Relaxed surfaces of NbMo (Pm-3m)

Miller indices refer to the conventional cell with roughly a = 3.2 Å. A slab's termination, or an adsorbate's site, needn't be the most stable one. Unless it was free, the lattice is the bulk crystal's, which may come from another functional.

A (110) slab (4 Mo and 4 Nb atoms), relaxed in r2SCAN:
8
Lattice="3.2189 0 0 0 4.5522 0 0 0 21.6084" pbc="T T F"
Nb 0 0 7.456
Mo 1.609 2.276 7.463
Mo 1.609 0 9.651
Nb 0 2.276 9.659
Nb 0 0 11.949
Mo 1.609 2.276 11.957
Mo 1.609 0 14.145
Nb 0 2.276 14.152

A (110) slab with H2O added as an adsorbate (2 H, 16 Mo, 16 Nb and 1 O atoms), relaxed in r2SCAN with the first 16 atoms held:
35
Lattice="6.4378 4.5522 0 -6.4378 4.5522 0 0 0 21.6084" pbc="T T F"
Nb 0 0 6.206
Mo -1.609 2.276 6.213
Mo 1.609 2.276 6.213
Nb -3.219 4.552 6.206
Nb 0 4.552 6.206
Nb 3.219 4.552 6.206
Mo -1.609 6.828 6.213
Mo 1.609 6.828 6.213
Nb -3.219 2.276 8.409
Nb 0 2.276 8.409
Nb 3.219 2.276 8.409
Mo -4.828 4.552 8.401
Mo -1.609 4.552 8.401
Mo 1.609 4.552 8.401
Mo 4.828 4.552 8.401
Nb 0 6.828 8.409
Nb 0 0.015 10.707
Mo -1.613 2.279 10.706
Mo 1.611 2.277 10.705
Nb 0 4.539 10.705
Nb -3.218 4.551 10.691
Nb 3.219 4.551 10.688
Mo -1.603 6.826 10.705
Mo 1.604 6.828 10.707
Mo -4.823 4.548 12.886
Mo 4.819 4.545 12.882
Mo -1.609 4.554 12.894
Mo 1.618 4.551 12.89
Nb -3.216 6.827 12.878
Nb 0.002 6.831 12.899
Nb 3.219 6.826 12.882
Nb -0.001 2.286 13.009
O 0.035 2.153 15.37
H -0.234 1.24 15.557
H 0.975 2.202 15.596

A (110) slab with H2O added as an adsorbate (2 H, 16 Mo, 16 Nb and 1 O atoms), relaxed in r2SCAN with the first 16 atoms held:
35
Lattice="6.4378 4.5522 0 -6.4378 4.5522 0 0 0 21.6084" pbc="T T F"
Nb 0 0 6.206
Mo -1.609 2.276 6.213
Mo 1.609 2.276 6.213
Nb -3.219 4.552 6.206
Nb 0 4.552 6.206
Nb 3.219 4.552 6.206
Mo -1.609 6.828 6.213
Mo 1.609 6.828 6.213
Nb -3.219 2.276 8.409
Nb 0 2.276 8.409
Nb 3.219 2.276 8.409
Mo -4.828 4.552 8.401
Mo -1.609 4.552 8.401
Mo 1.609 4.552 8.401
Mo 4.828 4.552 8.401
Nb 0 6.828 8.409
Mo -1.609 2.261 10.712
Mo 1.611 2.276 10.702
Nb -6.433 4.553 10.698
Nb -3.215 4.553 10.695
Nb -0.004 4.553 10.695
Nb 3.215 4.552 10.699
Mo -1.609 6.842 10.716
Mo 1.608 6.828 10.703
Nb 0.007 2.277 12.891
Mo -1.608 4.549 12.894
Mo -4.816 4.558 12.886
Mo 1.599 4.556 12.886
Nb -3.224 6.824 12.898
Nb 0.008 6.822 12.897
Nb 3.214 6.828 12.891
Mo 4.83 4.552 12.992
O 4.831 4.414 15.334
H 4.052 4.908 15.625
H 5.609 4.904 15.635

A (110) slab with NH3 added as an adsorbate (3 H, 16 Mo, 1 N and 16 Nb atoms), relaxed in r2SCAN with the first 16 atoms held:
36
Lattice="6.4378 4.5522 0 -6.4378 4.5522 0 0 0 21.6084" pbc="T T F"
Nb 0 0 6.206
Mo -1.609 2.276 6.213
Mo 1.609 2.276 6.213
Nb -3.219 4.552 6.206
Nb 0 4.552 6.206
Nb 3.219 4.552 6.206
Mo -1.609 6.828 6.213
Mo 1.609 6.828 6.213
Nb -3.219 2.276 8.409
Nb 0 2.276 8.409
Nb 3.219 2.276 8.409
Mo -4.828 4.552 8.401
Mo -1.609 4.552 8.401
Mo 1.609 4.552 8.401
Mo 4.828 4.552 8.401
Nb 0 6.828 8.409
Nb 0 0.018 10.707
Mo -1.616 2.276 10.702
Mo 1.614 2.276 10.702
Nb 0 4.535 10.708
Nb -3.219 4.553 10.687
Nb 3.218 4.552 10.687
Mo -1.602 6.828 10.706
Mo 1.601 6.828 10.706
Nb 3.218 2.276 12.875
Mo -4.824 4.55 12.889
Mo 4.822 4.549 12.889
Mo -1.617 4.558 12.888
Mo 1.615 4.557 12.888
Nb -0.001 6.828 12.9
Nb 3.217 6.829 12.874
Nb -0.002 2.275 13.037
N -0.022 2.294 15.404
H 0.068 3.252 15.732
H 0.75 1.756 15.784
H -0.889 1.915 15.77

A (110) slab with NH3 added as an adsorbate (3 H, 16 Mo, 1 N and 16 Nb atoms), relaxed in r2SCAN with the first 16 atoms held:
36
Lattice="6.4378 4.5522 0 -6.4378 4.5522 0 0 0 21.6084" pbc="T T F"
Nb 0 0 6.206
Mo -1.609 2.276 6.213
Mo 1.609 2.276 6.213
Nb -3.219 4.552 6.206
Nb 0 4.552 6.206
Nb 3.219 4.552 6.206
Mo -1.609 6.828 6.213
Mo 1.609 6.828 6.213
Nb -3.219 2.276 8.409
Nb 0 2.276 8.409
Nb 3.219 2.276 8.409
Mo -4.828 4.552 8.401
Mo -1.609 4.552 8.401
Mo 1.609 4.552 8.401
Mo 4.828 4.552 8.401
Nb 0 6.828 8.409
Mo -1.609 2.276 10.7
Mo 1.609 2.259 10.719
Nb -3.211 4.553 10.696
Nb 0.005 4.553 10.697
Nb 3.214 4.553 10.697
Nb 6.43 4.553 10.696
Mo -1.609 6.829 10.7
Mo 1.609 6.847 10.718
Nb -3.213 2.274 12.896
Nb -0.006 2.281 12.896
Nb 3.225 2.281 12.896
Mo -1.6 4.553 12.881
Mo 1.609 4.557 12.901
Mo 4.819 4.553 12.881
Nb -0.006 6.826 12.896
Mo -4.828 4.557 13.033
N -4.828 4.612 15.362
H -4.828 3.656 15.704
H -5.653 5.076 15.729
H -4.004 5.076 15.729
